Relaxed structures: amorphous In61Al17Sn13Zn9 oxide

A learned potential made each cell by melting and quenching, and DFT then relaxed it at 0 K.

A cell of the glass, with its volume free (Al7In25O62Sn5Zn4), relaxed in r2SCAN+rVV10:
103
Lattice="10.9094 0 0 0 10.9094 0 0 0 10.9094" pbc="T T T"
O 5.74 4.751 0.089
O 3.576 6.328 0.12
O 10.005 7.051 0.053
O 10.646 0.662 0.198
O 7.286 1.887 0.223
O 9.518 2.95 0.181
In 0.714 2.76 0.303
Al 0.753 9.93 0.406
O 1.148 4.85 0.726
O 7.018 7.932 0.667
Al 8.958 1.193 0.771
O 8.168 10.335 0.768
In 3.51 8.554 0.936
In 9.521 4.977 0.967
O 5.137 1.076 1.076
Sn 8.933 8.411 1.265
O 2.316 10.386 1.294
Sn 5.955 3.071 1.37
Sn 3.176 1.354 1.599
O 3.982 3.339 1.646
In 6.513 6.133 1.576
O 10.741 9.142 1.698
In 6.224 10.107 1.67
O 7.506 4.268 1.924
In 2.969 5.175 1.99
O 1.472 2.162 2.205
O 8.625 6.534 2.222
O 9.177 1.354 2.538
O 2.382 7.377 2.506
O 4.891 8.744 2.575
O 10.192 3.973 2.675
O 4.915 5.891 2.932
O 8.433 8.856 3.298
Zn 0.125 1.569 3.371
In 0.755 8.532 3.427
O 6.241 2.773 3.478
O 3.881 1.264 3.587
In 8.409 3.172 3.565
O 6.545 10.823 3.64
O 2.378 4.608 3.903
Al 8.708 6.649 3.986
In 3.767 7.828 4.085
In 8.862 10.829 4.094
Al 5.562 1.305 4.178
O 0.082 10.575 4.202
In 0.343 4.672 4.26
O 10.439 7.023 4.28
O 7.042 6.873 4.609
In 2.683 2.574 4.843
O 8.851 4.953 4.773
In 5.526 5.127 4.764
In 6.784 8.923 4.791
O 0.589 2.583 4.972
O 2.136 8.786 4.966
O 8.593 1.774 5.11
O 4.21 3.735 5.716
O 4.104 6.503 5.725
O 4.998 9.104 5.83
In 1.26 10.476 5.911
O 5.795 1.258 5.962
O 8.146 10.016 5.972
O 2.976 0.758 6.099
O 0.747 5.365 6.206
Zn 10.756 7.056 6.271
O 6.624 4.572 6.427
Al 8.325 4.87 6.473
In 2.796 5.174 6.825
In 7.868 1.246 6.948
O 0.053 8.815 6.937
Sn 4.618 10.823 6.976
O 9.007 6.369 7.103
O 2.062 3.274 7.222
In 5.319 3.236 7.442
In 4.286 7.721 7.422
O 8.984 3.563 7.463
In 0.091 3.781 7.595
Zn 9.181 9.476 7.576
O 1.102 0.165 7.948
O 3.475 9.527 8.04
O 2.412 6.921 8.171
O 9.124 0.407 8.336
O 6.239 10.373 8.259
O 4.396 1.455 8.396
In 2.36 1.74 8.55
O 6.87 2.324 8.524
O 4.168 4.65 8.504
In 1.51 8.932 8.522
O 8.406 8.328 8.926
O 0.081 5.5 8.955
O 5.47 7.013 8.969
O 0.293 2.29 9.097
Sn 9.248 6.538 9.11
Al 10.642 0.521 9.18
Zn 8.266 3.296 9.516
In 6.516 8.688 9.599
O 10.873 9.688 9.707
Al 4.74 5.618 9.846
In 5.85 0.857 9.853
O 8.24 5.168 10.082
In 1.52 6.349 10.226
O 2.558 1.86 10.613
O 1.837 8.413 10.614
O 5.108 9.714 10.768

A cell of the glass, with its volume free (Al7In25O61Sn5Zn3), relaxed in r2SCAN+rVV10:
101
Lattice="10.8226 0 0 0 10.8226 0 0 0 10.8226" pbc="T T T"
O 1.351 2.388 0.113
In 6.106 7.71 0.081
In 7.666 0.239 0.36
In 10.105 2.843 0.534
Zn 2.066 4.119 0.641
In 8.244 5.334 0.562
O 5.827 10.148 0.719
O 6.029 2.27 0.827
O 9.445 10.095 1.002
O 3.966 4.309 1.144
O 8.009 7.351 1.161
Al 9.542 8.301 1.19
O 10.8 7.044 1.327
O 3.85 0.87 1.387
In 1.726 0.83 1.642
O 2.642 8.365 1.599
In 3.771 6.477 1.705
O 8.453 3.678 1.813
O 0.531 4.387 2.038
O 5.419 7.702 2.082
Al 7.178 2.551 2.192
O 10.645 1.737 2.271
O 7.75 0.906 2.41
In 4.336 2.735 2.523
In 5.043 10.302 2.636
Al 0.623 6.139 2.741
In 9.642 0.029 3.041
O 2.427 5.677 3.021
O 9.145 8.679 3.111
Al 2.013 8.902 3.136
O 0.952 10.283 3.062
In 7.201 7.781 3.186
O 2.395 2.181 3.303
O 6.199 3.25 3.465
Sn 0.63 3.118 3.594
O 10.057 5.984 3.893
O 3.503 9.548 3.86
O 1.192 7.589 3.969
O 4.778 1.128 4.087
O 7.117 5.981 4.07
O 6.175 9.371 4.197
In 8.619 4.644 4.563
O 9.785 2.964 4.673
In 10.098 7.864 4.891
O 9.208 0.08 5.056
In 2.89 0.866 5.119
In 2.619 5.881 5.108
O 1.313 4.174 5.19
O 4.339 7.241 5.229
Al 4.55 9.003 5.286
In 5.819 2.463 5.464
O 4.184 4.304 5.457
O 0.916 1.445 5.607
In 5.73 5.692 5.584
In 7.487 10.087 5.792
O 7.128 4.027 6.033
O 8.411 8.176 6.108
O 0.272 9.144 6.226
O 3.32 9.994 6.304
Sn 10.45 0.217 6.647
Sn 0.098 3.293 6.588
O 4.136 1.789 6.71
O 9.64 4.857 6.669
O 5.734 9.385 6.673
O 6.914 1.119 6.806
O 1.967 6.465 6.994
Zn 3.416 3.582 7.188
In 1.978 8.693 7.273
O 9.596 1.98 7.436
O 6.611 6.282 7.366
In 5.089 0.214 7.824
Sn 7.981 4.871 7.814
O 1.639 3.096 7.882
Zn 5.654 7.837 7.904
O 8.983 10.359 8.017
O 0.996 0.031 8.185
O 3.82 8.05 8.184
In 8.559 8.236 8.244
Al 7.976 1.59 8.409
O 4.272 4.81 8.447
O 7.333 3.304 8.839
Sn 3.007 6.305 8.807
O 8.908 6.309 8.878
In 2.21 1.485 9.21
O 1.487 7.908 9.22
O 6.793 8.655 9.256
O 6.53 0.795 9.408
O 3.902 10.608 9.535
O 4.143 2.225 9.711
In 10.425 10.379 9.805
In 0.012 6.479 9.979
O 9.116 1.369 10.069
In 5.325 3.877 10.089
O 1.781 5.39 10.079
O 9.778 8.39 10.09
O 9.86 4.597 10.377
In 2.865 8.983 10.435
O 4.05 7.11 10.528
O 6.384 5.55 10.636
Al 4.961 0.885 10.67
O 1.45 10.542 10.746

A cell of the glass, with its volume free (Al6In24O61Sn6Zn4), relaxed in r2SCAN+rVV10:
101
Lattice="10.8146 0 0 0 10.8146 0 0 0 10.8146" pbc="T T T"
O 4.018 3.524 0.147
O 9.9 4.04 0.08
O 8.784 10.16 0.095
O 3.438 0.912 0.388
O 6.568 1.627 0.736
In 7.871 3.327 0.733
O 4.528 6.746 0.684
O 1.278 7.003 0.721
O 1.566 4.421 0.828
In 10.488 0.498 0.993
O 1.041 9.567 1.083
O 5.998 8.936 1.162
In 3.432 5.105 1.503
O 1.238 1.787 1.732
In 4.858 2.154 1.706
In 8.037 9.157 1.789
O 9.21 2.131 1.875
Al 0.512 7.985 2
In 10.785 3.557 2.054
O 9.567 7.74 2.085
In 2.769 10.422 2.105
O 8.134 4.74 2.526
Sn 5.322 7.474 2.455
O 9.688 10.385 2.718
O 4.412 0.564 2.901
O 10.662 5.625 2.907
O 3.76 3.469 3.035
O 5.25 5.55 3.032
Al 8.962 6.276 2.953
O 7.265 7.45 3.089
O 3.829 8.643 3.095
O 2.658 5.923 3.328
In 8.332 1.076 3.459
O 6.562 2.163 3.555
O 1.144 8.428 3.593
O 7.236 9.997 3.709
O 2.019 0.281 3.986
O 0.604 3.366 4.029
In 6.966 4.12 4.132
In 2.473 2.342 4.284
Al 4.028 5.159 4.358
In 0.178 10.247 4.423
Sn 1.076 5.365 4.475
In 5.489 0.46 4.612
O 8.913 6.589 4.748
Sn 2.857 8.268 4.864
Sn 7.965 8.411 4.862
O 9.628 1.029 5.056
O 4.207 6.802 5.262
O 2.723 4.381 5.432
O 5.38 4.429 5.451
O 4.183 1.886 5.745
O 8.335 3.632 5.738
O 9.579 9.268 5.697
O 1.566 6.869 5.826
O 4.262 9.754 5.786
In 10.43 2.747 5.921
O 1.581 9.465 6.093
O 6.791 0.32 6.184
O 1.502 1.871 6.229
O 0.127 4.811 6.249
O 6.66 7.978 6.214
In 2.84 0.335 6.496
In 8.92 5.537 6.592
Zn 8.695 0.318 6.721
Al 4.739 3.297 6.698
In 5.341 6.378 6.948
In 0.251 8.081 6.962
In 5.958 9.594 7.346
In 1.972 4.98 7.445
O 6.999 5.4 7.636
O 9.311 7.298 7.626
O 9.963 1.701 7.71
Zn 7.598 3.249 7.741
O 4.034 4.613 7.817
O 5.785 2.676 7.991
O 4.772 7.92 8.269
O 7.965 10.133 8.27
Zn 0.58 0.512 8.419
O 9.236 4.338 8.377
O 2.621 0.402 8.575
O 1.415 6.62 8.775
O 0.238 9.371 8.767
O 1.03 3.853 9.047
Al 10.009 2.896 9.226
In 9.027 8.643 9.304
O 5.445 10.409 9.325
Zn 5.215 3.885 9.462
In 7.984 5.782 9.496
O 8.3 2.328 9.61
O 7.165 7.71 9.812
Al 3.778 10.766 9.797
In 7.281 0.574 9.873
In 1.619 8.404 10.03
O 0.235 1.553 10.055
Sn 5.268 8.163 10.206
Sn 0.431 5.526 10.3
O 9.668 6.776 10.264
O 3.467 9.147 10.458
O 6.636 4.655 10.553
In 2.068 2.539 10.688

A cell of the glass, with its volume free (Al7In25O62Sn5Zn4), relaxed in r2SCAN+rVV10:
103
Lattice="10.8818 0 0 0 10.8818 0 0 0 10.8818" pbc="T T T"
O 3.976 1.744 0.064
Zn 9.486 7.336 0.11
O 0.277 6.354 0.229
In 6.099 5.108 0.528
In 4.097 7.991 0.51
O 0.062 3.3 0.62
In 7.364 10.425 0.737
O 2.838 9.657 0.941
O 5.433 9.849 1.091
O 1.167 0.752 1.305
In 1.138 5.103 1.613
O 8.499 8.074 1.592
O 5.412 6.935 1.777
Al 0.784 2.314 1.884
O 2.67 6.581 1.871
O 0.621 9.113 1.944
O 9.056 10.625 1.892
O 8.647 2.85 1.963
O 4.933 4.256 2.029
O 7.664 5.531 1.983
In 4.071 2.428 2.061
O 2.136 3.372 2.298
Al 2.013 10.495 2.326
O 6.005 1.321 2.735
Al 8.761 4.422 2.782
O 3.432 0.582 2.902
Sn 7.041 7.234 2.905
Sn 9.786 8.862 2.944
O 10.419 5.096 2.96
Zn 4.233 5.752 3.014
Sn 5.133 10.337 3.03
In 9.012 1.245 3.295
In 2.071 7.888 3.386
O 0.058 1.978 3.462
O 4.027 8.763 3.595
O 6.762 9.254 3.599
O 1.761 10.149 4.1
O 8.591 7.532 4.243
O 0.213 7.786 4.287
Al 6.106 1.796 4.453
O 8.392 4.587 4.517
O 5.919 6.539 4.511
O 9.481 10.166 4.504
O 3.18 6.429 4.583
O 7.76 1.433 4.9
O 3.065 2.203 4.908
In 10.114 5.923 4.889
O 5.567 3.338 5.004
Al 2.984 0.358 5.109
O 5.055 0.46 5.069
In 1.12 2.768 5.07
In 4.575 7.992 5.48
In 7.83 9.148 5.472
In 6.688 4.94 5.678
O 1.142 5.002 5.747
In 0.296 10.019 5.707
Al 2.686 5.777 6.136
O 1.489 0.779 6.2
O 10.33 3.055 6.196
Zn 4.173 2.898 6.343
O 3.456 9.855 6.291
O 6.108 8.903 6.641
In 8.619 2.051 6.709
O 9.515 5.932 6.925
O 3.648 4.603 7.008
O 3.424 7.14 7.128
O 0.748 8.635 7.142
O 9.912 0.379 7.18
O 7.218 3.51 7.315
O 8.664 8.768 7.347
In 5.212 10.79 7.288
O 6.405 6.09 7.536
In 0.205 4.36 7.678
O 7.173 0.748 7.774
O 4.525 1.839 7.987
Sn 10.151 7.581 8.061
In 2.682 8.968 8.112
In 0.715 1.135 8.205
O 1.615 2.946 8.321
O 0.764 6.226 8.43
In 8.104 4.99 8.519
In 4.426 5.766 8.589
In 6.722 7.975 8.604
O 9.572 3.352 8.806
In 8.799 10.522 8.808
O 4.6 9.667 8.987
In 6.348 2.382 9.05
O 1.966 10.685 9.226
O 8.612 6.823 9.323
In 3.258 3.066 9.535
O 5.178 4.036 9.653
O 10.3 8.824 9.741
O 2.612 7.781 9.861
O 7.47 9.401 9.866
O 10.207 0.843 9.965
O 2.745 5.062 10.044
Al 1.598 6.376 9.958
O 5.471 6.885 10.035
O 7.676 4.078 10.395
Zn 3.833 10.78 10.436
O 7.588 1.36 10.479
Sn 9.188 2.657 10.74
In 0.691 10.086 10.807

A cell of the glass, with its volume free (Al7In23O58Sn5Zn3), relaxed in r2SCAN+rVV10:
96
Lattice="10.8226 0 0 0 10.8226 0 0 0 10.8226" pbc="T T T"
Al 9.031 3.45 0.17
O 4.535 3.753 0.183
In 8.441 8.013 0.208
O 10.671 7.637 0.35
O 7.354 3.793 0.514
O 1.823 4.005 0.749
Sn 0.757 5.834 0.829
O 2.814 6.324 0.841
O 9.359 1.839 0.857
O 9.906 4.694 0.977
O 5.514 6.159 1.099
O 5.053 9.772 1.129
In 4.107 7.863 1.213
O 2.392 9.079 1.293
Sn 0.396 9.424 1.339
O 9.193 9.933 1.267
In 3.066 0.219 1.488
In 6.1 2.455 1.45
O 1.054 0.565 1.913
Al 8.716 0.649 2.025
In 3.48 4.618 1.987
O 8.189 7.382 2.123
O 7.007 0.883 2.405
O 4.963 3.429 2.842
O 0.485 6.078 2.817
In 6.661 6.24 2.815
In 9.839 4.551 3.131
O 4.1 0.663 3.167
O 5.015 8.04 3.151
In 5.731 10.105 3.165
O 7.748 4.442 3.276
O 0.099 9.032 3.271
Zn 9.087 8.51 3.421
O 9.339 0.957 3.681
O 0.641 3.289 3.655
In 0.559 1.235 3.808
O 3.197 5.537 3.853
Zn 1.161 7.57 3.97
O 7.513 9.566 4.085
In 4.676 2.219 4.484
O 6.307 6.398 4.881
In 4.086 7.216 4.864
O 2.533 8.704 4.873
In 1.701 4.534 4.995
O 9.126 7.556 5.172
O 5.789 0.572 5.273
In 8.025 0.558 5.299
O 9.558 4.779 5.297
In 7.395 4.56 5.366
O 2.974 2.834 5.481
O 0.994 6.403 5.555
O 1.103 0.488 5.669
In 7.188 8.194 5.701
O 5.735 3.437 5.776
Al 10.124 6.362 5.887
Al 1.998 9.794 6.114
O 5.074 8.854 6.26
O 8.313 2.234 6.566
Al 5.022 10.579 6.647
O 3.941 6.203 6.685
O 0.763 3.53 6.763
O 7.936 9.892 6.751
O 3.264 0.085 6.942
Sn 1.983 1.976 7
In 9.639 3.809 7.335
In 4.761 4.389 7.273
O 7.791 4.955 7.408
O 9.949 6.227 7.645
O 1.455 8.965 7.629
O 6.946 7.537 7.689
In 4.863 7.57 8.012
O 5.741 0.336 8.145
O 3.251 3.202 8.286
Al 8.239 6.48 8.276
In 7.353 1.885 8.467
Al 8.073 9.546 8.458
O 1.18 1.191 8.615
O 6.011 3.484 8.777
In 0.328 7.63 8.809
O 9.155 8.218 8.942
O 8.639 0.313 8.981
In 2.325 10.25 9.09
O 4.632 5.787 9.167
O 9.339 3.002 9.296
O 4.075 8.947 9.376
Zn 4.512 2.301 9.607
O 1.125 5.878 9.575
In 2.819 4.713 9.813
In 10.317 1.021 9.882
O 6.99 9.155 9.87
O 7.756 6.157 9.96
Sn 5.447 10.37 10.072
O 0.559 10.056 10.231
O 3.584 0.665 10.298
Sn 6.126 5.004 10.312
O 6.201 1.371 10.47

A cell of the glass, with its volume free (Al7In25O62Sn5Zn4), relaxed in r2SCAN+rVV10:
103
Lattice="10.9169 0 0 0 10.9169 0 0 0 10.9169" pbc="T T T"
O 9.179 0.465 0.045
O 3.122 0.243 0.078
In 6.926 6.884 0.111
Zn 3.415 2.233 0.224
Sn 4.649 9.368 0.178
In 8.947 4.238 0.345
O 2.995 8.177 0.573
O 6.178 10.682 0.633
O 8.449 8.285 0.656
O 10.422 2.701 0.997
O 7.565 2.902 1.143
In 3.816 5.986 1.054
O 5.371 7.605 1.31
In 1.06 4.129 1.523
O 3.093 3.574 1.581
O 10.298 5.351 1.608
In 2.129 10.04 1.678
Sn 9.91 0.932 1.902
O 1.082 0.81 2.248
O 7.684 5.65 2.172
O 4.213 9.961 2.163
Al 8.612 8.785 2.332
O 9.962 9.908 2.461
O 7.825 0.652 2.74
In 6.465 3.622 2.662
Sn 5.955 10.764 2.692
O 2.534 6.109 2.767
O 5.081 5.12 2.863
Al 9.295 5.868 2.948
O 7.05 8.974 3.125
In 6.119 6.986 3.164
O 5.292 1.851 3.252
O 9.427 7.561 3.317
O 1.796 8.879 3.391
In 3.37 4.241 3.634
O 10.024 1.878 3.69
O 1.311 3.745 3.701
In 1.102 1.606 4.201
In 10.821 8.966 4.215
Sn 2.743 7.355 4.327
O 4.641 7.947 4.322
O 9.598 5.058 4.503
In 8.259 1.427 4.555
O 7.341 3.301 4.559
O 5.489 10.718 4.693
Al 4.759 1.495 4.97
O 6.939 6.373 4.953
O 2.975 1.011 5.204
O 0.906 7.22 5.31
O 4.057 3.234 5.371
In 0.588 4.862 5.384
O 0.647 10.747 5.404
O 3.226 5.654 5.454
Al 4.913 9.26 5.456
O 9.214 9.359 5.498
Sn 7.931 4.825 5.784
In 7.808 7.993 5.942
O 1.074 2.798 6.16
O 3.301 9.168 6.164
Al 2.177 10.53 6.359
O 8.79 1.15 6.489
Al 2.794 2.415 6.574
Al 4.389 4.727 6.618
O 5.369 1.439 6.675
O 6.021 8.793 6.778
O 8.605 6.413 6.941
O 6.274 4.061 6.951
O 9.07 3.785 7.083
In 10.043 10.435 7.095
Zn 10.387 2.433 7.203
O 0.63 5.381 7.417
In 0.975 7.523 7.412
In 7.24 2.146 7.482
O 2.686 0.891 7.62
O 3.274 3.74 7.694
O 1.095 9.633 7.658
O 4.972 5.923 7.813
In 4.429 7.851 8.176
O 8.815 9.306 8.353
O 10.746 1.002 8.503
In 9.596 5.544 8.494
Zn 6.929 9.486 8.532
In 4.652 0.815 8.57
O 2.544 7.121 8.663
O 6.738 0.436 8.777
In 1.771 4.38 9.04
O 3.998 9.774 9.074
In 6.006 4.379 9.153
O 10.607 7.38 9.228
O 7.679 2.978 9.345
In 1.703 0.121 9.395
O 10.536 4.13 9.684
O 5.954 8.279 9.718
O 5.01 2.377 9.93
O 7.995 5.557 9.886
O 1.788 2.427 9.95
Zn 10.68 2.162 10.054
In 9.628 9.339 10.243
In 1.403 7.493 10.41
In 7.137 1.4 10.647
O 0.738 9.606 10.749
O 5.382 5.34 10.811
O 1.956 5.475 10.871
